Relaxed structures from a DFT study of the etch step CCl4(g) → CCl3 (near the surface, with no covalent bond to it) + Cl (on 1 Ti), where the CCl3 is held as a cation (CCl4 breaking its C-Cl bond) on bare anatase TiO2(101)

They can include metastable forms and reference structures, such as a clean host or a free molecule. Learned potentials proposed many of the starting structures, and made any amorphous part.

A slab (CCl4O96Ti48), relaxed in r2SCAN+rVV10 with the first 36 atoms held:
149
Lattice="11.3252 0 0 0 10.2475 0 0 0 30" pbc="T T F"
O 3.773 1.525 6
O 7.548 1.525 6
O 11.323 1.525 6
O 1.885 6.649 6
O 5.661 6.649 6
O 9.436 6.649 6
O 1.886 3.627 6.66
O 5.661 3.627 6.66
O 9.436 3.627 6.66
O 3.773 8.751 6.66
O 7.548 8.751 6.66
O 11.323 8.751 6.66
Ti 3.774 3.12 6.878
Ti 7.549 3.12 6.878
Ti 11.324 3.12 6.878
Ti 1.886 8.243 6.878
Ti 5.661 8.243 6.878
Ti 9.436 8.243 6.878
Ti 3.773 0.345 7.408
Ti 7.548 0.345 7.408
Ti 11.323 0.345 7.408
O 3.773 5.083 7.402
O 7.548 5.083 7.402
O 11.323 5.083 7.402
Ti 1.885 5.469 7.408
Ti 5.66 5.469 7.408
Ti 9.435 5.469 7.408
O 1.886 10.207 7.402
O 5.661 10.207 7.402
O 9.436 10.207 7.402
O 3.773 2.171 8.378
O 7.549 2.171 8.378
O 11.324 2.171 8.378
O 1.886 7.295 8.378
O 5.661 7.295 8.378
O 9.436 7.295 8.378
O 3.773 10.165 9.45
O 1.886 5.038 9.453
O 5.661 5.038 9.453
O 9.436 5.039 9.453
O 7.549 10.164 9.451
O 11.323 10.164 9.451
Ti 3.774 1.67 10.32
Ti 7.549 1.669 10.322
Ti 11.323 1.669 10.321
Ti 1.885 6.789 10.321
Ti 5.662 6.79 10.321
Ti 9.436 6.791 10.322
O 1.886 2.069 10.371
O 5.661 2.069 10.371
O 9.436 2.07 10.371
O 3.774 7.191 10.372
O 7.549 7.191 10.371
O 11.324 7.191 10.371
O 3.774 3.564 10.947
O 7.549 3.563 10.948
O 11.324 3.563 10.948
O 1.886 8.688 10.94
O 5.661 8.688 10.94
O 9.436 8.688 10.942
Ti 1.886 3.949 10.996
Ti 5.661 3.949 10.996
Ti 9.436 3.951 10.994
Ti 3.773 9.072 10.987
Ti 7.548 9.074 10.99
Ti 11.324 9.073 10.99
O 3.774 0.61 11.844
O 7.549 0.608 11.844
O 11.324 0.608 11.844
O 1.884 5.73 11.846
O 5.663 5.73 11.845
O 9.436 5.731 11.846
O 1.888 3.522 12.967
O 5.659 3.522 12.968
O 9.436 3.526 12.964
O 3.773 8.652 12.95
O 7.549 8.651 12.958
O 11.323 8.651 12.959
Ti 3.774 0.191 13.805
Ti 7.549 0.188 13.811
Ti 11.324 0.187 13.811
Ti 1.884 5.304 13.814
Ti 5.663 5.304 13.814
Ti 9.436 5.308 13.816
O 1.887 0.575 13.861
O 5.661 0.575 13.861
O 9.436 0.572 13.862
O 3.773 5.693 13.855
O 7.549 5.693 13.864
O 11.323 5.693 13.864
O 7.55 2.066 14.438
O 11.323 2.066 14.438
O 1.885 7.189 14.43
O 5.662 7.189 14.429
O 9.436 7.19 14.434
O 3.774 2.061 14.46
Ti 1.885 2.465 14.5
Ti 5.663 2.465 14.501
Ti 9.437 2.468 14.49
Ti 3.774 7.584 14.467
Ti 7.548 7.591 14.482
Ti 11.324 7.591 14.483
O 0 9.345 15.349
O 3.774 9.34 15.338
O 7.548 9.345 15.349
O 1.888 4.224 15.356
O 5.659 4.224 15.356
O 9.436 4.221 15.356
O 1.854 1.974 16.447
O 5.694 1.975 16.447
O 9.437 1.972 16.438
O 3.774 7.094 16.411
O 7.551 7.096 16.431
O 11.321 7.096 16.432
Ti 1.885 3.803 17.396
Ti 5.663 3.802 17.397
Ti 9.436 3.804 17.402
O 3.774 4.19 17.394
O 7.551 4.198 17.396
O 11.322 4.199 17.396
Ti 0 8.929 17.391
Ti 3.774 8.936 17.353
Ti 7.549 8.929 17.39
O 1.883 9.321 17.38
O 5.665 9.321 17.382
O 9.437 9.317 17.38
Ti 9.437 1.024 17.939
Ti -0.001 6.153 17.933
Ti 3.774 6.157 17.917
Ti 7.548 6.153 17.933
Ti 1.883 1.027 17.959
Ti 5.665 1.027 17.959
O 3.774 0.55 18.066
O 7.556 0.512 18.176
O 11.318 0.512 18.177
O 5.66 5.65 18.154
O 9.436 5.649 18.163
O 1.887 5.65 18.153
O 1.884 2.641 18.813
O 5.664 2.639 18.815
O 9.436 2.628 18.811
O 0.008 7.757 18.807
O 3.774 7.761 18.775
O 7.541 7.757 18.807
Cl 2.295 9.967 20.736
Cl 5.239 9.96 20.74
Cl 3.773 2.119 21.43
C 3.768 0.375 21.523
Cl 3.763 10.083 23.205

A slab (CCl4O96Ti48), relaxed in r2SCAN+rVV10 with the first 36 atoms held:
149
Lattice="11.3252 0 0 0 10.2475 0 0 0 30" pbc="T T F"
O 3.773 1.525 6
O 7.548 1.525 6
O 11.323 1.525 6
O 1.885 6.649 6
O 5.661 6.649 6
O 9.436 6.649 6
O 1.886 3.627 6.66
O 5.661 3.627 6.66
O 9.436 3.627 6.66
O 3.773 8.751 6.66
O 7.548 8.751 6.66
O 11.323 8.751 6.66
Ti 3.774 3.12 6.878
Ti 7.549 3.12 6.878
Ti 11.324 3.12 6.878
Ti 1.886 8.243 6.878
Ti 5.661 8.243 6.878
Ti 9.436 8.243 6.878
Ti 3.773 0.345 7.408
Ti 7.548 0.345 7.408
Ti 11.323 0.345 7.408
O 3.773 5.083 7.402
O 7.548 5.083 7.402
O 11.323 5.083 7.402
Ti 1.885 5.469 7.408
Ti 5.66 5.469 7.408
Ti 9.435 5.469 7.408
O 1.886 10.207 7.402
O 5.661 10.207 7.402
O 9.436 10.207 7.402
O 3.773 2.171 8.378
O 7.549 2.171 8.378
O 11.324 2.171 8.378
O 1.886 7.295 8.378
O 5.661 7.295 8.378
O 9.436 7.295 8.378
O 1.886 5.039 9.452
O 5.661 5.04 9.452
O 9.436 5.039 9.451
O 3.774 10.163 9.452
O 7.549 10.164 9.451
O 11.324 10.164 9.451
Ti 3.774 1.669 10.323
Ti 7.549 1.668 10.322
Ti 11.323 1.669 10.321
Ti 1.887 6.79 10.321
Ti 5.661 6.792 10.322
Ti 9.437 6.792 10.322
O 1.886 2.069 10.37
O 5.662 2.069 10.37
O 9.436 2.069 10.371
O -0.001 7.191 10.372
O 3.774 7.192 10.372
O 7.549 7.192 10.372
O 3.774 3.563 10.945
O 7.549 3.565 10.945
O 11.324 3.564 10.944
O 1.886 8.687 10.942
O 5.662 8.688 10.942
O 9.436 8.687 10.942
Ti 1.885 3.947 10.994
Ti 5.662 3.95 10.992
Ti 9.436 3.951 10.991
Ti -0.001 9.074 10.991
Ti 3.773 9.075 10.991
Ti 7.548 9.073 10.991
O -0.001 0.609 11.844
O 3.773 0.608 11.845
O 7.548 0.607 11.845
O 1.887 5.728 11.845
O 5.662 5.73 11.845
O 9.436 5.73 11.844
O 1.886 3.52 12.965
O 5.658 3.525 12.961
O 9.439 3.524 12.962
O 7.549 8.649 12.96
O 3.776 8.651 12.961
O 11.324 8.651 12.956
Ti 3.774 0.185 13.817
Ti 7.547 0.186 13.813
Ti 11.323 0.187 13.812
Ti 1.889 5.304 13.809
Ti 5.665 5.308 13.814
Ti 9.438 5.306 13.814
O 1.886 0.574 13.86
O 5.661 0.571 13.862
O 9.437 0.572 13.861
O 0 5.692 13.859
O 3.775 5.693 13.863
O 7.55 5.694 13.862
O 3.775 2.064 14.443
O 7.548 2.065 14.434
O 11.324 2.063 14.449
O 1.887 7.187 14.428
O 5.662 7.188 14.436
O 9.438 7.189 14.432
Ti 1.886 2.461 14.498
Ti 5.66 2.467 14.487
Ti 9.434 2.464 14.488
Ti 0 7.586 14.476
Ti 3.774 7.588 14.482
Ti 7.549 7.592 14.484
O 0.003 9.343 15.347
O 1.888 4.218 15.353
O 5.664 4.219 15.352
O 9.438 4.221 15.353
O 3.769 9.345 15.353
O 7.549 9.344 15.351
O 1.892 1.96 16.449
O 5.666 1.968 16.435
O 9.42 1.971 16.434
O 0.004 7.093 16.418
O 3.771 7.097 16.427
O 7.55 7.094 16.431
Ti 1.889 3.807 17.385
Ti 5.666 3.797 17.395
Ti 9.44 3.797 17.396
O 0 4.187 17.385
O 3.779 4.193 17.381
O 7.551 4.187 17.395
Ti 3.772 8.927 17.398
Ti 7.547 8.923 17.397
Ti 11.322 8.929 17.377
O 1.887 9.317 17.407
O 5.661 9.313 17.386
O 9.432 9.312 17.385
Ti 5.66 1.022 17.938
Ti 9.431 1.022 17.935
Ti -0.001 6.148 17.92
Ti 3.779 6.144 17.922
Ti 7.552 6.145 17.931
Ti 1.883 1.027 17.969
O 11.315 0.526 18.122
O 1.889 5.648 18.149
O 3.777 0.516 18.165
O 7.546 0.512 18.169
O 5.666 5.641 18.152
O 9.439 5.64 18.151
O 5.658 2.624 18.808
O 9.444 2.622 18.808
O 1.902 2.657 18.807
O 3.789 7.741 18.803
O 7.551 7.745 18.807
O 11.312 7.748 18.785
Cl 1.502 0.922 21.007
Cl 1.969 8.339 21.269
Cl 10.596 9.386 21.506
C 0.985 9.675 21.848
Cl 1.211 9.899 23.589

A slab (CCl4O96Ti48), relaxed in r2SCAN+rVV10 with the first 36 atoms held:
149
Lattice="11.3252 0 0 0 10.2475 0 0 0 30" pbc="T T F"
O 3.773 1.525 6
O 7.548 1.525 6
O 11.323 1.525 6
O 1.885 6.649 6
O 5.661 6.649 6
O 9.436 6.649 6
O 1.886 3.627 6.66
O 5.661 3.627 6.66
O 9.436 3.627 6.66
O 3.773 8.751 6.66
O 7.548 8.751 6.66
O 11.323 8.751 6.66
Ti 3.774 3.12 6.878
Ti 7.549 3.12 6.878
Ti 11.324 3.12 6.878
Ti 1.886 8.243 6.878
Ti 5.661 8.243 6.878
Ti 9.436 8.243 6.878
Ti 3.773 0.345 7.408
Ti 7.548 0.345 7.408
Ti 11.323 0.345 7.408
O 3.773 5.083 7.402
O 7.548 5.083 7.402
O 11.323 5.083 7.402
Ti 1.885 5.469 7.408
Ti 5.66 5.469 7.408
Ti 9.435 5.469 7.408
O 1.886 10.207 7.402
O 5.661 10.207 7.402
O 9.436 10.207 7.402
O 3.773 2.171 8.378
O 7.549 2.171 8.378
O 11.324 2.171 8.378
O 1.886 7.295 8.378
O 5.661 7.295 8.378
O 9.436 7.295 8.378
O 3.773 10.165 9.45
O 1.886 5.038 9.453
O 5.661 5.038 9.453
O 9.436 5.039 9.453
O 7.549 10.164 9.451
O 11.323 10.164 9.451
Ti 3.774 1.671 10.32
Ti 7.549 1.669 10.321
Ti 11.323 1.669 10.321
Ti 1.885 6.79 10.321
Ti 5.662 6.79 10.321
Ti 9.436 6.791 10.322
O 1.886 2.07 10.371
O 5.661 2.069 10.371
O 9.436 2.07 10.371
O 3.774 7.191 10.371
O 7.549 7.192 10.371
O 11.324 7.191 10.371
O 3.774 3.564 10.946
O 7.549 3.564 10.947
O 11.324 3.564 10.947
O 1.886 8.688 10.94
O 5.662 8.688 10.94
O 9.436 8.688 10.941
Ti 1.886 3.949 10.995
Ti 5.661 3.949 10.996
Ti 9.436 3.951 10.994
Ti 3.774 9.072 10.987
Ti 7.548 9.074 10.99
Ti 11.324 9.074 10.99
O 3.774 0.61 11.844
O 7.548 0.608 11.844
O 11.324 0.608 11.844
O 1.884 5.73 11.845
O 5.664 5.73 11.845
O 9.436 5.731 11.846
O 1.888 3.523 12.967
O 5.659 3.522 12.968
O 9.436 3.526 12.964
O 3.774 8.652 12.95
O 7.549 8.651 12.958
O 11.323 8.651 12.959
Ti 3.774 0.192 13.805
Ti 7.549 0.188 13.811
Ti 11.324 0.187 13.811
Ti 1.884 5.305 13.814
Ti 5.663 5.304 13.814
Ti 9.436 5.308 13.816
O 1.887 0.576 13.861
O 5.661 0.576 13.862
O 9.436 0.573 13.862
O 3.774 5.693 13.855
O 7.549 5.693 13.864
O 11.324 5.693 13.864
O 7.55 2.066 14.438
O 11.323 2.066 14.437
O 1.885 7.19 14.429
O 5.662 7.189 14.429
O 9.436 7.19 14.434
O 3.774 2.062 14.46
Ti 1.885 2.465 14.499
Ti 5.663 2.465 14.502
Ti 9.436 2.468 14.49
Ti -0.001 7.592 14.482
Ti 3.774 7.584 14.467
Ti 7.549 7.591 14.482
O 0 9.345 15.349
O 3.773 9.34 15.338
O 7.548 9.345 15.349
O 1.889 4.224 15.356
O 5.659 4.224 15.356
O 9.436 4.222 15.356
O 1.854 1.974 16.446
O 5.694 1.975 16.448
O 9.436 1.972 16.438
O 3.774 7.094 16.41
O 7.551 7.096 16.431
O 11.322 7.096 16.432
Ti 1.885 3.803 17.396
Ti 5.663 3.802 17.397
Ti 9.437 3.803 17.402
O 3.774 4.19 17.394
O 7.551 4.198 17.396
O 11.322 4.198 17.396
Ti 0 8.929 17.391
Ti 3.774 8.936 17.353
Ti 7.548 8.929 17.39
O 1.883 9.321 17.381
O 5.665 9.321 17.381
O 9.437 9.317 17.381
Ti 9.436 1.024 17.939
Ti 0 6.153 17.933
Ti 3.774 6.157 17.916
Ti 7.548 6.153 17.933
Ti 1.883 1.027 17.958
Ti 5.664 1.027 17.961
O 3.774 0.551 18.066
O 7.556 0.512 18.177
O 11.318 0.512 18.177
O 1.888 5.65 18.154
O 9.436 5.649 18.163
O 5.66 5.65 18.153
O 1.884 2.64 18.813
O 5.664 2.64 18.815
O 9.436 2.628 18.811
O 0.008 7.757 18.807
O 3.775 7.761 18.775
O 7.541 7.757 18.807
Cl 2.316 9.959 20.744
Cl 5.26 9.98 20.733
Cl 3.773 2.127 21.425
C 3.785 0.383 21.522
Cl 3.797 10.095 23.205

A slab (CCl4O96Ti48), relaxed in r2SCAN+rVV10 with the first 36 atoms held:
149
Lattice="11.3252 0 0 0 10.2475 0 0 0 30" pbc="T T F"
O 3.773 1.525 6
O 7.548 1.525 6
O 11.323 1.525 6
O 1.885 6.649 6
O 5.661 6.649 6
O 9.436 6.649 6
O 1.886 3.627 6.66
O 5.661 3.627 6.66
O 9.436 3.627 6.66
O 3.773 8.751 6.66
O 7.548 8.751 6.66
O 11.323 8.751 6.66
Ti 3.774 3.12 6.878
Ti 7.549 3.12 6.878
Ti 11.324 3.12 6.878
Ti 1.886 8.243 6.878
Ti 5.661 8.243 6.878
Ti 9.436 8.243 6.878
Ti 3.773 0.345 7.408
Ti 7.548 0.345 7.408
Ti 11.323 0.345 7.408
O 3.773 5.083 7.402
O 7.548 5.083 7.402
O 11.323 5.083 7.402
Ti 1.885 5.469 7.408
Ti 5.66 5.469 7.408
Ti 9.435 5.469 7.408
O 1.886 10.207 7.402
O 5.661 10.207 7.402
O 9.436 10.207 7.402
O 3.773 2.171 8.378
O 7.549 2.171 8.378
O 11.324 2.171 8.378
O 1.886 7.295 8.378
O 5.661 7.295 8.378
O 9.436 7.295 8.378
O 1.886 5.038 9.452
O 5.66 5.039 9.452
O 9.436 5.039 9.451
O 3.774 10.163 9.451
O 7.549 10.163 9.451
O 11.324 10.163 9.451
Ti 3.773 1.669 10.322
Ti 7.549 1.668 10.322
Ti 11.323 1.668 10.321
Ti 1.888 6.79 10.321
Ti 5.661 6.791 10.322
Ti 9.437 6.792 10.322
O 1.886 2.069 10.37
O 5.662 2.069 10.37
O 9.436 2.069 10.371
O -0.001 7.191 10.372
O 3.774 7.191 10.372
O 7.549 7.192 10.371
O 3.773 3.563 10.945
O 7.549 3.564 10.946
O 11.324 3.564 10.944
O 1.887 8.687 10.942
O 5.661 8.688 10.942
O 9.436 8.687 10.942
Ti 1.885 3.947 10.994
Ti 5.662 3.949 10.992
Ti 9.435 3.95 10.991
Ti 0 9.073 10.99
Ti 3.773 9.076 10.991
Ti 7.548 9.073 10.99
O 3.773 0.608 11.844
O 7.549 0.607 11.845
O 11.324 0.609 11.844
O 1.887 5.728 11.845
O 5.662 5.73 11.845
O 9.436 5.73 11.844
O 1.886 3.52 12.965
O 5.66 3.524 12.961
O 9.437 3.523 12.962
O 7.548 8.649 12.959
O 3.776 8.651 12.961
O 11.324 8.651 12.956
Ti 3.773 0.183 13.816
Ti 7.546 0.186 13.813
Ti 11.322 0.186 13.812
Ti 1.889 5.303 13.81
Ti 5.666 5.309 13.814
Ti 9.438 5.304 13.814
O 1.886 0.572 13.86
O 5.661 0.57 13.862
O 9.437 0.572 13.86
O 0 5.691 13.858
O 3.775 5.692 13.863
O 7.55 5.692 13.864
O -0.001 2.062 14.447
O 3.775 2.064 14.443
O 7.548 2.064 14.434
O 1.887 7.187 14.428
O 5.663 7.187 14.436
O 9.438 7.189 14.433
Ti 1.884 2.461 14.498
Ti 5.658 2.466 14.486
Ti 9.434 2.463 14.488
Ti 3.773 7.587 14.482
Ti 7.55 7.592 14.483
Ti 11.323 7.586 14.476
O 0.001 9.341 15.347
O 7.549 9.343 15.35
O 1.889 4.217 15.353
O 5.666 4.218 15.352
O 9.434 4.22 15.353
O 3.77 9.344 15.352
O 1.892 1.959 16.45
O 5.668 1.967 16.435
O 9.42 1.969 16.433
O 0.004 7.091 16.418
O 3.772 7.096 16.425
O 7.551 7.093 16.43
Ti 1.891 3.805 17.386
Ti 5.667 3.796 17.396
Ti 9.441 3.796 17.397
O 0 4.187 17.387
O 3.779 4.192 17.381
O 7.552 4.186 17.392
Ti 3.774 8.926 17.396
Ti 7.548 8.921 17.396
Ti 11.323 8.927 17.378
O 1.887 9.316 17.406
O 5.661 9.313 17.384
O 9.431 9.311 17.384
Ti 5.661 1.02 17.937
Ti 9.432 1.02 17.934
Ti 0 6.146 17.919
Ti 3.779 6.143 17.92
Ti 7.552 6.144 17.93
Ti 1.884 1.024 17.969
O 11.315 0.523 18.124
O 1.889 5.647 18.149
O 9.439 5.64 18.15
O 3.777 0.515 18.164
O 7.546 0.511 18.168
O 5.666 5.64 18.15
O 5.659 2.623 18.807
O 9.444 2.621 18.807
O 1.902 2.654 18.808
O 3.791 7.739 18.801
O 7.551 7.744 18.806
O 11.313 7.747 18.785
Cl 1.512 0.916 21.009
Cl 1.988 8.333 21.273
Cl 10.614 9.374 21.53
C 1.005 9.668 21.857
Cl 1.245 9.898 23.595
